Relaxed surfaces of Rb2Co3Ni6Sn5In6 (R3m)

Miller indices refer to the conventional cell with roughly a = 5.2 Å, c = 56.7 Å. A slab's termination, or an adsorbate's site, needn't be the most stable one. Unless it was free, the lattice is the bulk crystal's, which may come from another functional.

A (0001) slab (3 Co, 6 In, 6 Ni, 2 Rb and 5 Sn atoms, net moment 3.1 μB), relaxed in r2SCAN+rVV10 with the first 8 atoms held:
22
Lattice="5.2314 0 0 -2.6157 4.5305 0 0 0 32.8904" pbc="T T F"
In 2.616 1.51 14.237
In 0 3.02 14.237
In 0 0 16.398
Ni 2.616 0.001 16.389
Ni 1.308 2.265 16.389
Ni 3.923 2.265 16.389
In 2.616 1.51 18.536
In 0 3.02 18.539
Rb 0 0 7.766
Sn 2.616 1.51 9.952
Sn 0 3.02 9.958
Ni 2.616 0 12.077
Ni -1.308 2.265 12.077
Ni 1.308 2.265 12.077
In 0 0 12.169
Sn 0 0 20.678
Co -1.297 2.271 20.749
Co 1.297 2.271 20.749
Co 0 4.519 20.749
Sn 2.616 1.51 22.909
Sn 0 3.02 22.975
Rb 0 0 25.109

A (01-12) slab (9 Co, 18 In, 18 Ni, 6 Rb and 15 Sn atoms, net moment 13.4 μB), relaxed in r2SCAN+rVV10 with the first 22 atoms held:
66
Lattice="5.2314 0 0 0 19.1713 0 0 0 28.8448" pbc="T T F"
Sn 2.616 11.16 12.424
Sn 0 2.792 12.618
Co 2.616 2.878 12.641
In 2.616 15.384 13.098
Rb 0 7.02 13.293
Ni 1.308 13.134 13.504
Ni 3.924 13.134 13.504
In 2.616 0.461 13.776
Sn 0 10.926 13.916
Ni 1.307 17.39 14.183
Ni 3.924 17.39 14.183
Sn 2.616 4.821 14.471
In 0 15.145 14.589
Co 1.316 2.523 14.865
Co 3.916 2.523 14.865
Rb 2.616 8.699 15.09
In 0 0.22 15.266
Ni 0 12.777 15.74
In 2.616 12.871 15.755
Sn 0 4.539 15.955
Ni 0 17.033 16.419
In 2.616 17.041 16.421
Rb 2.616 7.09 7.591
Sn 0 12.29 7.622
Sn 2.616 3.344 8.13
Co 0 3.471 8.513
In 0 16.064 8.732
In 0 0.996 9.103
Ni 1.288 13.849 9.148
Ni 3.943 13.849 9.148
Sn 2.616 11.669 9.168
Sn 0 5.635 9.826
Ni 1.256 18.047 9.844
Ni 3.975 18.047 9.844
In 2.616 15.854 10.069
Rb 0 9.431 10.395
Co 1.346 3.238 10.456
Co 3.886 3.238 10.456
In 2.616 0.902 10.722
In 0 13.547 11.319
Ni 2.616 13.48 11.286
Sn 2.616 5.407 11.425
Ni 2.616 17.753 11.941
In 0 17.744 12.027
Sn 2.616 2.112 17.01
Co 0 2.176 17.029
Sn 0 10.392 16.976
In 0 14.664 17.575
Ni 1.316 12.408 17.947
Ni 3.915 12.408 17.947
Rb 2.616 6.258 18.029
In 0 18.886 18.29
Sn 2.616 10.114 18.578
Ni 1.338 16.682 18.63
Ni 3.893 16.682 18.63
Co 1.338 1.849 19.172
Co 3.894 1.849 19.172
In 2.616 14.374 19.204
Sn 0 4.062 19.309
In 2.616 18.821 19.869
Ni 2.616 12.045 20.098
In 0 12.238 20.228
Ni 2.616 16.437 20.663
Sn 2.616 3.333 20.859
Rb 0 8.639 20.863
In 0 16.368 20.852

A (10-11) slab (9 Co, 18 In, 18 Ni, 6 Rb and 15 Sn atoms, net moment 12.7 μB), relaxed in r2SCAN+rVV10 with the first 26 atoms held:
66
Lattice="5.2314 0 0 -2.6157 18.992 0 0 0 29.1128" pbc="T T F"
In 0 0.012 12.13
Ni 2.616 0.003 12.13
Ni 0 14.699 12.474
In 2.616 14.793 12.466
Rb 2.616 10.583 12.802
Sn 2.616 6.668 13.114
In 2.616 2.266 13.465
In 0 16.97 13.808
Co 1.316 4.528 14.038
Co 3.916 4.528 14.038
Sn 0 12.706 14.148
Ni 1.307 0.183 14.389
Ni 3.924 0.183 14.389
Sn 0 6.743 14.623
Ni -1.308 14.879 14.732
Ni 1.308 14.879 14.732
In 0 2.383 14.971
In 2.616 17.089 15.313
Sn 2.616 12.831 15.653
Rb 2.616 8.888 15.967
Sn 2.616 4.62 16.308
Co 0 4.709 16.31
Ni 0 0.363 16.647
In 2.616 0.372 16.647
Ni 2.616 15.059 16.99
In 0 15.154 16.982
Rb 0 10.221 7.561
In 0 14.388 7.968
Ni 2.616 14.378 8.137
Sn 0 6.08 8.368
In 0 1.886 9.065
In 2.616 16.688 9.156
Sn 2.616 12.247 9.409
Co 1.271 4.174 9.694
Co 3.961 4.174 9.694
Sn 2.616 6.472 9.895
Ni -1.342 18.794 9.971
Ni 1.342 18.794 9.971
Ni -1.33 14.521 10.237
Ni 1.33 14.521 10.237
In 2.616 1.98 10.359
In 0 16.703 10.767
Sn 0 12.465 11.048
Rb 0 8.567 11.246
Co 2.616 4.331 11.756
Sn 0 4.29 11.891
Rb 0 11.002 17.552
Sn 0 7.1 17.702
In 0 2.592 18.02
In 2.616 17.324 18.357
Co 1.293 4.91 18.517
Co 3.939 4.91 18.517
Ni 1.339 0.519 18.891
Ni 3.892 0.519 18.891
Sn 2.616 13.039 18.958
Ni -1.3 15.214 19.146
Ni 1.3 15.214 19.146
Sn 2.616 7.407 19.28
In 2.616 2.757 19.682
In 0 17.283 19.918
Co 2.616 5.197 20.5
Sn 0 13.51 20.528
Sn 0 5.101 20.828
Ni 2.616 0.579 20.947
In 0 0.626 21.119
Rb 0 9.441 21.2

A (11-23) slab (15 Co, 30 In, 30 Ni, 10 Rb and 25 Sn atoms, net moment 24 μB), relaxed in r2SCAN+rVV10 with the first 46 atoms held:
110
Lattice="9.0611 0 0 -1.5102 19.1118 0 0 0 30.0338" pbc="T T F"
Ni 3.021 17.683 12.426
In 7.551 17.691 12.428
In 3.02 0.701 12.721
In 6.041 0.698 12.72
Sn 0 2.801 13.011
Co 4.521 2.889 13.023
Ni 0.755 13.234 13.132
Ni 5.286 13.234 13.132
Sn 6.041 5.03 13.319
Sn 3.02 5.075 13.325
Rb 0 7.042 13.597
Ni 0.755 17.504 13.722
Ni 5.285 17.504 13.721
Rb 3.02 8.965 13.862
Sn 0 10.961 14.138
Sn 6.041 10.956 14.138
Co 2.27 2.711 14.311
Co 6.8 2.709 14.326
In 3.02 13.15 14.441
Ni 7.551 13.055 14.428
In 0 15.192 14.723
In 6.041 15.193 14.723
In 3.02 17.333 15.019
Ni 7.551 17.325 15.017
In 1.51 0.34 15.311
In 7.551 0.343 15.312
Sn 4.531 2.443 15.602
Co -0.009 2.531 15.614
Ni 0.755 12.876 15.723
Ni 5.286 12.876 15.723
Sn 1.51 4.672 15.91
Sn 7.551 4.717 15.916
Rb 4.531 6.684 16.188
Ni 0.755 17.146 16.312
Ni 5.285 17.146 16.314
Rb 7.551 8.607 16.454
Sn 1.51 10.598 16.729
Sn 4.531 10.603 16.729
Co 2.27 2.351 16.917
Co 6.8 2.353 16.902
Ni 3.021 12.697 17.019
In 7.551 12.792 17.032
In 1.51 14.835 17.314
In 4.531 14.834 17.314
Ni 3.021 16.967 17.609
In 7.551 16.975 17.61
Rb 2.94 11.648 6.484
Ni 0.884 14.034 8.301
Sn -0.055 11.763 8.634
Sn 5.956 12.125 8.619
Ni 5.167 18.047 8.895
In 3.153 14.062 9.304
Ni 7.671 13.831 9.385
In 6.063 15.788 9.426
In 0.009 16.091 9.447
Co 6.69 3.548 9.57
In 2.875 18.013 9.83
In 7.433 1.1 9.87
Ni 7.429 18.042 9.914
Rb 4.361 7.386 10.026
In 1.365 1.057 10.203
Sn 4.335 3.168 10.436
Sn 1.604 5.17 10.415
Co -0.163 3.258 10.564
Sn 7.682 5.621 10.589
Ni 5.314 13.64 10.601
Ni 0.786 13.696 10.6
Rb 7.635 9.329 10.892
Ni 0.714 17.901 11.133
Ni 5.254 17.87 11.159
Sn 4.566 11.311 11.353
Sn 1.486 11.381 11.36
Co 2.217 3.02 11.811
Co 6.735 3.037 11.844
Ni 3.051 13.398 11.861
In 7.56 13.531 11.887
In 1.52 15.568 12.142
In 4.533 15.561 12.14
In 4.539 19.045 17.91
In 1.541 19.06 17.892
Sn -0.015 2.086 18.123
Co 4.521 2.194 18.19
Ni 5.29 12.532 18.264
Ni 0.805 12.553 18.259
Sn 2.966 4.395 18.698
Sn 6.054 4.417 18.707
Ni 0.724 16.783 18.908
Ni 5.267 16.763 18.882
Rb -0.061 6.465 19.127
Co 6.742 1.996 19.338
Co 2.198 1.935 19.382
Sn 0.006 10.171 19.478
Ni 7.696 12.377 19.496
Sn 6.055 10.486 19.623
In 3.159 12.512 19.649
Rb 3.237 8.36 19.924
In 6.083 14.272 19.972
In 0.05 14.568 20.051
Ni 7.45 16.572 20.115
In 2.888 16.545 20.195
In -0.126 18.707 20.402
Co -0.128 1.811 20.621
Ni 0.877 12.245 20.556
Sn 4.346 1.66 20.741
In 5.954 18.655 20.738
Ni 5.185 16.307 21.1
Sn 1.689 3.57 21.408
Sn 7.78 4.063 21.439
Co 6.711 1.813 21.654
Rb 4.672 4.314 23.462

A (10-14) slab (9 Co, 18 In, 18 Ni, 6 Rb and 15 Sn atoms, net moment 13.6 μB), relaxed in r2SCAN+rVV10 with the first 26 atoms held:
66
Lattice="5.2314 0 0 0 19.8723 0 0 0 29.9197" pbc="T T F"
Sn 2.616 3.962 12.266
In 0 17.129 12.821
Ni 2.616 17.121 12.823
Sn 2.616 10.541 13.337
In 2.616 19.628 13.608
Co 1.316 2.088 13.652
Co 3.916 2.088 13.652
Sn 0 4.379 13.718
Ni 2.616 13.015 14.133
In 0 13.105 14.104
Rb 2.616 6.772 14.54
In 2.616 15.53 14.916
In 0 0.212 15.048
Ni 1.307 17.81 14.982
Ni 3.924 17.81 14.982
Rb 0 9.081 15.388
Sn 2.616 2.694 15.841
Co 0 2.781 15.823
Sn 2.616 11.455 16.216
Ni 1.308 13.703 16.292
Ni 3.924 13.703 16.292
In 0 15.988 16.355
Sn 0 5.34 16.582
Ni 0 18.498 17.139
In 2.616 18.506 17.137
Sn 0 11.918 17.654
Sn 0 0.642 7.172
Sn 2.616 2.142 7.738
In 2.616 15.789 8.531
Ni 0 15.838 8.686
In 0 18.281 9.15
Rb 0 4.197 9.408
Co 1.342 0.797 9.511
Co 3.89 0.797 9.511
In 2.616 11.741 9.796
Ni 0 11.609 9.973
Rb 2.616 7.999 10.301
In 0 14.062 10.457
Ni 1.282 16.442 10.684
Ni 3.95 16.442 10.684
In 2.616 18.665 10.734
Co 2.616 1.415 11.507
Sn 0 1.34 11.628
Sn 0 9.968 11.81
Ni 1.298 12.323 12.01
Ni 3.934 12.323 12.01
In 2.616 14.6 12.032
Co 1.291 3.433 17.946
Co 3.94 3.433 17.946
In 0 1.096 17.981
Sn 2.616 5.919 18.124
Ni 0 14.382 18.424
In 2.616 14.453 18.382
Ni 1.34 19.119 19.223
Ni 3.892 19.119 19.223
In 0 16.919 19.269
In 2.616 1.438 19.602
Co 2.616 4.002 19.83
Rb 2.616 10.585 19.838
Sn 0 3.638 20.25
Rb 0 7.115 20.384
Ni 1.321 15.083 20.472
Ni 3.91 15.083 20.472
In 2.616 17.326 20.593
Sn 0 12.934 20.82
Sn 2.616 13.842 22.242

A (01-15) slab (9 Co, 18 In, 18 Ni, 6 Rb and 15 Sn atoms, net moment 13.1 μB), relaxed in r2SCAN+rVV10 with the first 32 atoms held:
66
Lattice="5.2314 0 0 2.6157 20.3822 0 0 0 30.5166" pbc="T T F"
In 5.231 16.225 12.53
Co 3.916 18.561 12.644
Co 6.547 18.561 12.644
Sn 5.231 0.507 12.764
In 2.616 13.679 13.14
Ni 5.231 13.672 13.137
Sn 2.616 6.585 13.563
Ni 1.308 8.829 13.645
Ni 3.923 8.829 13.645
In 5.231 11.113 13.743
Rb 5.231 4.154 14.219
Sn 5.231 20.288 14.15
Sn 2.616 17.638 14.719
Co 5.231 17.716 14.761
In 2.616 10.553 15.145
Ni 3.923 12.832 15.242
Ni 6.54 12.832 15.242
In 5.231 15.109 15.337
Ni 2.616 7.99 15.749
In 5.231 8.078 15.784
Rb 5.231 1.232 16.305
Sn 2.616 5.462 16.366
In 2.616 14.546 16.738
Co 3.932 16.882 16.852
Co 6.531 16.882 16.852
Sn 5.231 19.21 16.972
Ni 2.616 11.993 17.345
In 5.231 12.001 17.349
Sn 5.231 4.906 17.771
Ni 1.308 7.15 17.853
Ni 3.924 7.15 17.853
In 2.616 9.435 17.951
Sn 2.616 9.659 7.585
Sn 5.231 8.533 8.866
In 5.231 15.279 8.94
Ni 2.616 15.181 9.067
In 2.616 12.721 9.429
Rb 2.616 6.241 9.543
Ni 3.899 10.528 9.594
Ni 6.564 10.528 9.594
Sn 5.231 19.108 10.391
Co 2.616 19.324 10.782
In 5.231 12.269 10.931
Ni 3.906 14.497 11.045
Ni 6.556 14.497 11.045
In 2.616 16.782 10.998
Rb 2.616 2.291 11.064
In 2.616 9.749 11.634
Ni 5.231 9.711 11.559
Sn 5.231 7.225 11.993
Sn 2.616 18.659 18.564
Sn 5.231 15.996 18.856
Co 2.616 16.065 18.902
Ni 3.974 11.139 19.352
Ni 6.488 11.139 19.352
Rb 2.616 3.046 19.466
In 5.231 8.884 19.53
In 2.616 13.314 19.598
Ni 5.231 6.386 19.804
In 2.616 6.573 20.058
In 5.231 12.809 20.879
Co 3.976 15.152 20.877
Co 6.487 15.152 20.877
Rb 5.231 19.34 21.117
Sn 2.616 17.072 21.82
Sn 5.231 15.731 23.038

A (01-15) slab (15 Co, 30 In, 30 Ni, 10 Rb and 25 Sn atoms, net moment 21.9 μB), relaxed in r2SCAN+rVV10 with the first 32 atoms held:
110
Lattice="5.2314 0 0 2.6157 20.3822 0 0 0 38.933" pbc="T T F"
In 2.616 14.546 16.738
Co 3.932 16.882 16.852
Co 6.531 16.882 16.852
Sn 5.231 19.21 16.972
Ni 2.616 11.993 17.345
In 5.231 12.001 17.349
Sn 5.231 4.906 17.771
Ni 1.308 7.15 17.853
Ni 3.924 7.15 17.853
In 2.616 9.435 17.951
Rb 2.616 2.476 18.427
Sn 2.616 18.609 18.358
Sn 5.231 15.959 18.927
Co 2.616 16.038 18.969
In 5.231 8.875 19.353
Ni 3.924 11.154 19.45
Ni 6.539 11.154 19.45
In 2.616 13.431 19.545
Ni 5.231 6.311 19.957
In 2.616 6.4 19.992
Rb 5.231 19.936 20.513
Sn 5.231 3.783 20.575
In 5.231 12.868 20.946
Co 3.916 15.204 21.06
Co 6.547 15.204 21.06
Sn 2.616 17.532 21.181
In 2.616 10.323 21.557
Ni 5.231 10.315 21.553
Sn 2.616 3.228 21.979
Ni 1.308 5.472 22.061
Ni 3.923 5.472 22.061
In 5.231 7.756 22.159
Sn 2.616 9.649 7.596
Sn 5.231 8.53 8.859
In 5.231 15.332 9.004
Ni 2.616 15.19 9.121
In 2.616 12.715 9.437
Rb 2.616 6.22 9.501
Ni 3.896 10.517 9.611
Ni 6.567 10.517 9.611
Sn 5.231 18.936 10.424
Rb 2.616 2.083 10.651
In 5.231 12.26 10.943
Co 2.616 19.311 10.874
Ni 3.896 14.472 11.077
Ni 6.566 14.472 11.077
In 2.616 16.773 11.08
Ni 5.231 9.711 11.571
In 2.616 9.731 11.656
Sn 5.231 7.23 11.937
In 5.231 16.18 12.536
Sn 5.231 0.676 12.703
Co 3.94 18.558 12.75
Co 6.523 18.558 12.75
In 2.616 13.625 13.171
Ni 5.231 13.656 13.161
Sn 2.616 6.585 13.461
Ni 1.294 8.784 13.661
Ni 3.937 8.784 13.661
In 5.231 11.089 13.758
Rb 5.231 4.122 13.971
Sn 2.616 0.08 14.151
Sn 2.616 17.641 14.796
Co 5.231 17.707 14.765
In 2.616 10.516 15.151
Ni 3.922 12.809 15.254
Ni 6.541 12.809 15.254
In 5.231 15.074 15.357
Ni 2.616 7.957 15.753
In 5.231 8.025 15.778
Rb 5.231 1.307 16.313
Sn 2.616 5.451 16.318
Sn 5.231 16.931 22.639
Rb 5.231 0.815 22.729
Sn 2.616 14.367 23.094
Co 5.231 14.378 23.231
In 2.616 7.181 23.553
Ni 1.32 9.48 23.624
Ni 3.912 9.48 23.624
In 5.231 11.749 23.74
Ni 2.616 4.609 24.153
In 5.231 4.738 24.197
Sn 2.616 2.058 24.906
Rb 2.616 18.337 24.938
In 2.616 11.161 25.13
Co 3.877 13.567 25.239
Co 6.586 13.567 25.239
Sn 5.231 15.893 25.558
Ni 2.616 8.603 25.745
In 5.231 8.672 25.65
Ni 1.285 3.803 26.251
Ni 3.947 3.803 26.251
Sn 5.231 1.434 26.424
In 2.616 6.03 26.372
Sn 2.616 15.283 27.099
Sn 5.231 12.675 27.232
Co 2.616 12.672 27.338
Ni 1.258 7.822 27.691
Ni 3.974 7.822 27.691
In 5.231 5.581 27.923
In 2.616 9.99 27.973
Rb 5.231 19.94 28.173
Ni 5.231 3.101 28.255
In 2.616 3.213 28.457
In 5.231 9.357 29.309
Co 3.909 11.884 29.28
Co 6.554 11.884 29.28
Rb 5.231 15.182 29.983
Sn 2.616 12.857 31.27
Sn 5.231 11.295 31.55

A (02-21) slab (15 Co, 30 In, 30 Ni, 10 Rb and 25 Sn atoms, net moment 22.6 μB), relaxed in r2SCAN+rVV10 with the first 32 atoms held:
110
Lattice="5.2314 0 0 -2.6157 37.8939 0 0 0 26.9789" pbc="T T F"
Rb 2.616 8.367 11.565
Sn 2.616 12.32 11.723
In 2.616 16.588 11.893
In 2.616 20.884 12.064
Sn 2.616 25.255 12.239
Sn 2.616 31.232 12.477
In 2.616 35.506 12.647
In 0 1.911 12.819
Sn 0 6.323 12.995
Rb 0 10.247 13.151
Ni 2.616 14.373 13.316
In 0 14.468 13.32
Ni -1.308 33.32 13.316
Ni 1.308 33.32 13.316
In 0 18.688 13.488
Ni 2.616 18.679 13.487
Ni -1.307 37.626 13.488
Ni 1.307 37.626 13.488
Co 1.3 4.088 13.657
Co 3.932 4.088 13.657
Sn 0 22.946 13.658
Co 2.616 23.034 13.671
Rb 0 27.224 13.828
Sn 0 31.176 13.986
In 0 35.445 14.156
In 2.616 1.847 14.328
Sn 2.616 6.218 14.502
Sn 2.616 12.195 14.74
In 2.616 16.469 14.911
In 2.616 20.767 15.082
Sn 2.616 25.179 15.258
Rb 2.616 29.103 15.415
Sn 0 31.764 7.613
Rb 2.616 10.405 8.014
Rb 2.616 26.848 8.198
In 0 35.683 8.232
Sn 2.616 6.353 8.253
In 2.616 2.069 8.414
In 2.616 14.517 8.8
Ni 0 14.444 8.942
Ni -1.289 33.527 8.899
Ni 1.289 33.527 8.899
In 2.616 18.802 9
Ni 0 18.797 9.144
Sn 2.616 23.135 9.111
Ni -1.252 37.789 9.088
Ni 1.252 37.789 9.088
Sn 2.616 31.353 9.196
Co 1.351 4.271 9.305
Co 3.88 4.271 9.305
Co 0 23.326 9.415
In 2.616 35.64 9.586
In 0 2.003 9.693
Sn 0 6.535 9.805
Sn 0 12.257 10.067
In 0 16.582 10.265
In 0 20.945 10.395
Sn 0 25.54 10.623
Rb 0 29.322 10.7
Ni 2.616 33.407 11.048
Ni 1.298 14.438 11.087
Ni 3.934 14.438 11.087
In 0 33.482 11.097
Ni -1.289 18.767 11.245
Ni 1.289 18.767 11.245
Ni 2.616 37.731 11.214
In 0 37.735 11.297
Co 0 4.168 11.366
Co -1.312 23.122 11.421
Co 1.312 23.122 11.421
Sn 2.616 4.096 11.508
Ni 1.3 14.268 15.546
Ni 3.932 14.268 15.546
In 2.616 33.298 15.535
Ni 0 33.223 15.584
Ni 1.288 18.603 15.73
Ni 3.943 18.603 15.73
In 2.616 37.541 15.679
Sn 0 3.928 15.815
Ni 0 37.529 15.765
Co -1.318 22.972 15.894
Co 1.318 22.972 15.894
Co 2.616 3.988 15.961
Rb 0 8.237 16.274
Sn 0 12.053 16.403
In 0 16.354 16.522
In 0 20.723 16.765
Sn 0 25.354 16.886
Sn 0 30.987 17.202
In 0 35.294 17.226
In 2.616 1.658 17.446
Sn 2.616 6.157 17.743
Ni 0 14.14 17.704
Ni -1.334 33.12 17.73
Ni 1.334 33.12 17.73
In 2.616 14.336 17.832
Ni 0 18.474 17.823
Co 0 23.042 17.899
Ni -1.364 37.397 17.884
Ni 1.364 37.397 17.884
Co 1.257 3.87 18.002
Co 3.974 3.87 18.002
In 2.616 18.465 17.971
Sn 2.616 22.924 18.205
In 2.616 35.223 18.567
In 0 1.614 18.731
Rb 2.616 10.786 18.832
Sn 2.616 31.194 18.801
Rb 2.616 27.193 18.982
Sn 0 5.78 19.286

A (11-23) slab (15 Co, 30 In, 30 Ni, 10 Rb and 25 Sn atoms, net moment 24.8 μB), relaxed in r2SCAN+rVV10 with the first 42 atoms held:
110
Lattice="9.0611 0 0 -1.5102 19.1118 0 0 0 28.8565" pbc="T T F"
In 3.02 1.417 12.131
In 6.041 1.414 12.131
Sn 0 3.517 12.422
Co 4.521 3.605 12.434
Ni 0.755 13.95 12.543
Ni 5.286 13.95 12.543
Sn 6.041 5.746 12.73
Sn 3.02 5.791 12.736
Rb 0 7.758 13.008
Ni 0.755 18.22 13.133
Ni 5.285 18.22 13.132
Rb 3.02 9.681 13.273
Sn 0 11.677 13.549
Sn 6.041 11.672 13.548
Co 2.27 3.427 13.721
Co 6.8 3.425 13.737
Ni 7.551 13.771 13.838
In 3.02 13.866 13.851
In 0 15.908 14.134
In 6.041 15.909 14.134
In 3.02 18.049 14.429
Ni 7.551 18.041 14.428
In 1.51 1.056 14.722
In 7.551 1.059 14.722
Co -0.009 3.247 15.025
Sn 4.531 3.159 15.013
Ni 0.755 13.592 15.134
Ni 5.286 13.592 15.134
Sn 1.51 5.388 15.321
Sn 7.551 5.433 15.327
Rb 4.531 7.4 15.599
Ni 0.755 17.862 15.723
Ni 5.285 17.862 15.724
Rb 7.551 9.323 15.864
Sn 1.51 11.314 16.139
Sn 4.531 11.319 16.14
Co 2.27 3.067 16.328
Co 6.8 3.069 16.312
Ni 3.021 13.413 16.429
In 7.551 13.508 16.442
In 1.51 15.551 16.725
In 4.531 15.55 16.725
Rb 2.948 10.987 6.928
Sn 0.35 13.297 7.728
Sn 5.774 13.055 7.869
Ni 5.173 18.764 8.323
In 3.056 14.467 8.733
Ni 7.566 14.469 8.822
In 5.99 16.473 8.778
Co 2.102 4.067 8.934
Co 6.871 4.224 8.924
In -0.094 16.625 9.043
In 7.541 1.784 9.344
In 2.884 18.663 9.268
Ni 7.425 18.673 9.347
In 1.481 1.609 9.45
Rb 7.764 10.275 9.699
Sn 4.507 3.811 9.782
Co -0.036 3.962 9.959
Sn 1.415 6.271 9.978
Rb 4.437 8.05 10.008
Ni 5.28 14.345 10.034
Ni 0.797 14.377 10.013
Sn 7.555 6.356 10.059
Ni 0.721 18.543 10.556
Ni 5.259 18.579 10.581
Sn 4.603 11.991 10.768
Sn 1.533 12.051 10.763
Co 2.275 3.77 11.24
Co 6.773 3.756 11.224
Ni 3.051 14.081 11.307
In 7.563 14.218 11.31
In 1.561 16.265 11.578
In 4.538 16.274 11.556
Ni 3.022 18.408 11.879
In 7.539 18.399 11.879
Ni 3.024 17.667 16.985
In 7.541 17.694 16.977
In 3.059 0.664 17.288
In 6.036 0.67 17.303
Sn 0.004 2.821 17.517
Co 4.518 2.915 17.582
Ni 5.291 13.245 17.688
Ni 0.755 13.261 17.691
Sn 5.991 5.095 18.137
Sn 2.931 5.102 18.167
Ni 0.716 17.513 18.314
Ni 5.268 17.507 18.278
Co 2.243 2.685 18.807
Co 6.822 2.739 18.774
Sn 6.186 10.867 18.814
Sn 0.04 10.855 18.855
Rb 3.149 9.137 18.963
Ni 7.58 13.074 18.95
In 3.015 13.216 19.055
Rb -0.203 6.851 19.176
In -0.025 15.297 19.387
In 6.028 15.126 19.466
Ni 7.434 17.363 19.495
In 2.89 17.439 19.605
In 1.426 0.31 19.822
Co 0.007 2.496 19.936
Ni 5.29 12.808 20.031
Ni 0.706 12.96 20.023
In 7.47 0.46 20.078
Sn 4.545 2.245 20.132
Ni 5.188 17.255 20.527
Sn 7.317 3.746 21.139
Sn 1.749 3.809 21.1
Rb 4.584 5.892 21.849

A (11-20) slab (12 Co, 24 In, 24 Ni, 8 Rb and 20 Sn atoms, net moment 18.4 μB), relaxed in r2SCAN+rVV10 with the first 38 atoms held:
88
Lattice="9.0611 0 0 3.0204 18.9319 0 0 0 26.3788" pbc="T T F"
Ni 0.001 0.003 11.882
In 4.531 0.012 11.882
In 1.51 2.15 11.882
In 7.551 2.153 11.882
Sn 4.531 4.273 11.882
Co 9.052 4.362 11.882
Sn 1.51 6.524 11.882
Sn 7.551 6.569 11.882
Rb 4.531 8.554 11.882
Rb 7.551 10.496 11.882
Sn 4.531 12.51 11.882
Sn 10.571 12.506 11.882
Ni 3.021 14.625 11.882
In 7.551 14.72 11.882
In 4.531 16.782 11.882
In 10.571 16.783 11.882
Ni 2.265 0.003 13.189
Ni 6.795 0.003 13.19
Co 2.27 4.362 13.197
Co 6.8 4.362 13.181
Ni 5.286 14.625 13.189
Ni 9.816 14.625 13.19
Ni 4.531 0.003 14.497
In 9.061 0.012 14.497
In 6.041 2.15 14.497
In 3.02 2.153 14.497
Sn 9.061 4.273 14.497
Co 4.521 4.362 14.497
Sn 6.041 6.524 14.497
Sn 3.02 6.569 14.497
Rb 9.061 8.554 14.497
Rb 3.02 10.496 14.497
Sn 6.041 12.506 14.497
Sn 9.061 12.51 14.497
Ni 7.551 14.625 14.497
In 3.02 14.72 14.497
In 6.041 16.783 14.497
In 9.061 16.782 14.497
Rb 8.803 8.377 8.327
Ni 9.907 14.632 8.326
Co 6.715 4.415 8.414
Ni 5.239 18.883 8.368
Rb 3.233 10.633 8.5
Sn 2.831 6.385 9.039
Sn 6.043 12.765 9.018
In 6.03 2.009 9.146
In 2.966 2.244 9.122
Sn 5.825 6.673 9.125
Sn 9.054 12.409 9.113
Sn 9.158 4.211 9.245
In 6.058 16.622 9.159
In 9.094 16.891 9.154
In 8.952 0.008 9.262
In 3.141 14.759 9.251
Co 4.533 4.361 9.401
Ni 7.676 14.643 9.381
Ni 7.442 18.909 9.351
Ni 6.774 0.009 10.573
Co 2.297 4.324 10.559
Ni 5.292 14.642 10.606
Ni 9.854 14.658 10.624
Ni 5.27 18.929 10.615
Co 6.849 4.373 10.693
Co 2.318 4.373 15.685
Ni 2.244 0.009 15.806
Co 6.828 4.324 15.82
Ni 9.823 14.642 15.772
Ni 5.323 14.658 15.755
Ni 9.801 18.929 15.764
Co 9.063 4.361 16.978
Ni 3.145 14.643 16.998
Ni 11.973 18.909 17.027
In 4.421 0.008 17.117
Sn 4.627 4.211 17.134
In 7.672 14.759 17.128
In 1.5 2.009 17.233
In 10.589 16.622 17.22
In 4.564 16.891 17.225
In 7.497 2.244 17.256
Sn 7.361 6.385 17.339
Sn 1.294 6.673 17.254
Sn 4.524 12.409 17.266
Sn 10.574 12.765 17.361
Rb 7.763 10.633 17.879
Co 2.185 4.415 17.965
Ni 9.769 18.883 18.011
Rb 4.273 8.377 18.052
Ni 5.377 14.632 18.053
